Relaxed surfaces of Nd2Ta2O7Cl2 (C2/m)

Miller indices refer to the conventional cell with roughly a = 15.6 Å, b = 4.0 Å, c = 7.0 Å, beta = 113.8°. A slab's termination, or an adsorbate's site, needn't be the most stable one. Unless it was free, the lattice is the bulk crystal's, which may come from another functional.

A (100) slab (4 Cl, 4 Nd, 14 O and 4 Ta atoms), relaxed in r2SCAN:
26
Lattice="3.9233 0 0 0 6.9122 0 0 0 31.6698" pbc="T T F"
Cl 0 3.294 7.898
Nd 1.962 4.315 9.638
O 0 5.767 9.911
O 0 3.558 11.116
O 1.962 5.595 11.701
Ta 0 5.852 11.805
O 0 0.779 12.24
Ta 0 2.616 12.796
O 1.962 2.772 12.928
O 0 4.717 13.422
Cl 1.962 0.096 14.804
O 0 2.638 14.778
Nd 1.962 4.146 15.009
Nd 0 1.163 16.661
O 1.962 2.671 16.892
Cl 0 5.213 16.866
O 1.962 0.592 18.248
O 0 2.537 18.742
Ta 1.962 2.693 18.874
O 1.962 4.529 19.43
Ta 1.962 6.369 19.865
O 0 6.625 19.968
O 1.962 1.751 20.553
O 1.962 6.454 21.759
Nd 0 0.994 22.031
Cl 1.962 2.014 23.772

A (40-1) slab (6 Cl, 6 Nd, 21 O and 6 Ta atoms), relaxed in r2SCAN:
39
Lattice="3.9233 0 0 1.9617 12.8512 0 0 0 25.8055" pbc="T T F"
Cl 1.962 6.701 7.567
O 3.923 3.672 7.998
O 1.962 9.875 8.11
O 1.962 1.96 8.541
Ta 3.923 1.941 8.773
Nd 3.923 8.544 8.768
O 1.962 12.801 8.895
Nd 1.962 4.378 9.398
Ta 1.962 11.059 9.591
O 3.923 10.786 9.69
O 1.962 8.771 10.344
O 3.923 2.84 10.366
Cl 3.923 6.19 10.365
Cl 1.962 0.878 11.555
O 1.962 11.024 11.591
O 1.962 4.165 11.906
Ta 1.962 8.872 12.277
O 3.923 9.097 12.257
Nd 3.923 2.757 12.714
O 1.962 7.075 12.903
Nd 3.923 11.394 13.091
O 3.923 5.053 13.549
Ta 1.962 5.278 13.528
O 1.962 9.986 13.9
O 1.962 3.126 14.215
Cl 3.923 0.421 14.25
Cl 3.923 7.96 15.44
O 3.923 11.31 15.439
O 1.962 5.38 15.462
O 3.923 3.365 16.116
Ta 1.962 3.091 16.214
Nd 1.962 9.773 16.408
O 1.962 1.349 16.911
Nd 3.923 5.606 17.038
Ta 3.923 12.209 17.033
O 1.962 12.19 17.264
O 1.962 4.276 17.696
O 3.923 10.479 17.808
Cl 1.962 7.449 18.238

A (11-1) slab (8 Cl, 8 Nd, 28 O and 8 Ta atoms), relaxed in r2SCAN:
52
Lattice="7.948 0 0 -3.6518 7.0616 0 0 0 28.6724" pbc="T T F"
Cl 4.171 4.396 7.7
O 3.721 1.08 7.779
O 0.423 5.036 7.997
O 1.021 0.762 8.521
Ta 0.823 6.74 8.623
Nd 2.273 2.623 8.93
O 6.269 0.083 9.077
Nd -1.505 4.482 9.375
Ta -0.09 0.64 9.958
O -0.198 2.639 9.982
O -0.344 6.564 10.056
Cl 4.592 2.579 10.539
O -2.976 6.053 10.711
Cl 2.025 4.643 11.072
O 1.643 1.321 11.18
O -1.178 4.766 11.791
O 6.898 0.846 11.885
Ta -1.219 6.754 11.884
Nd 0.107 2.902 12.473
O 4.114 0.169 12.648
Nd 4.443 4.543 12.737
Ta 5.783 0.705 13.413
O -2.342 6.624 13.397
O 5.746 2.68 13.495
Cl 2.55 2.757 13.928
O 2.947 6.132 14.071
O -0.386 1.372 14.601
Cl 0.011 4.746 14.745
O 4.763 4.823 15.177
O 4.903 0.879 15.275
Ta -3.222 6.798 15.259
Nd 6.066 2.961 15.935
O 2.099 0.273 16.024
Nd 2.454 4.601 16.199
Ta 3.78 0.75 16.788
O 3.611 6.657 16.787
O 3.739 2.738 16.882
O 0.918 6.183 17.492
Cl 0.536 2.86 17.6
O 5.537 1.45 17.961
Cl -2.031 4.925 18.134
O 2.905 0.94 18.616
O 2.759 4.864 18.691
Ta 2.651 6.864 18.714
Nd 4.066 3.021 19.298
O -0.056 0.359 19.595
Nd 0.287 4.881 19.743
Ta 1.738 0.764 20.05
O 1.54 6.742 20.151
O 2.138 2.467 20.675
O -1.16 6.423 20.894
Cl 6.338 3.107 20.973

A (001) slab (8 Cl, 8 Nd, 28 O and 8 Ta atoms), relaxed in r2SCAN:
52
Lattice="7.8466 0 0 1.9617 7.7042 0 0 0 28.1871" pbc="T T F"
O 7.854 0.128 7.733
Cl 7.819 4.663 7.98
Cl 3.962 4.763 8.026
Ta 7.847 0.212 9.45
O 5.829 0.141 9.773
O 2.022 0.18 9.79
O 3.942 2.251 9.847
Nd 1.949 3.868 9.772
Nd 5.903 3.905 9.831
Ta 3.932 0.363 9.987
O 7.834 2.135 9.968
O 1.974 6.119 10.406
O 5.875 6.149 10.571
O 7.88 4.213 11.339
O 3.893 4.269 11.428
O 3.936 0.589 11.892
O 1.991 2.459 11.945
O 5.858 2.506 11.947
Nd 7.921 6.477 11.944
O 7.836 0.469 11.995
Nd 3.845 6.558 11.959
Ta 7.852 2.365 12.094
Ta 3.925 2.601 12.314
Cl 1.957 5.281 13.705
Cl 5.886 5.361 13.681
O 7.844 2.708 14.03
O 3.926 2.829 14.157
Cl 5.884 0.175 14.506
Cl 1.966 0.256 14.482
Ta 7.845 2.936 15.874
Ta 3.918 3.171 16.093
O 5.912 3.031 16.24
O 1.932 3.078 16.242
O 3.934 5.068 16.192
Nd 2.04 6.683 16.228
Nd 5.811 6.764 16.243
O 7.834 4.948 16.295
O 3.89 1.324 16.848
O 7.877 1.268 16.759
O 7.857 7.092 17.616
O 3.911 7.122 17.781
O 3.936 3.402 18.219
Ta 7.838 5.173 18.2
O 7.828 3.286 18.34
Nd 5.867 1.632 18.356
Nd 1.974 1.669 18.415
O 1.901 5.357 18.398
O 5.941 5.395 18.414
Ta 3.923 5.325 18.737
Cl 7.808 0.774 20.161
Cl 3.951 0.873 20.207
O 3.915 5.409 20.454
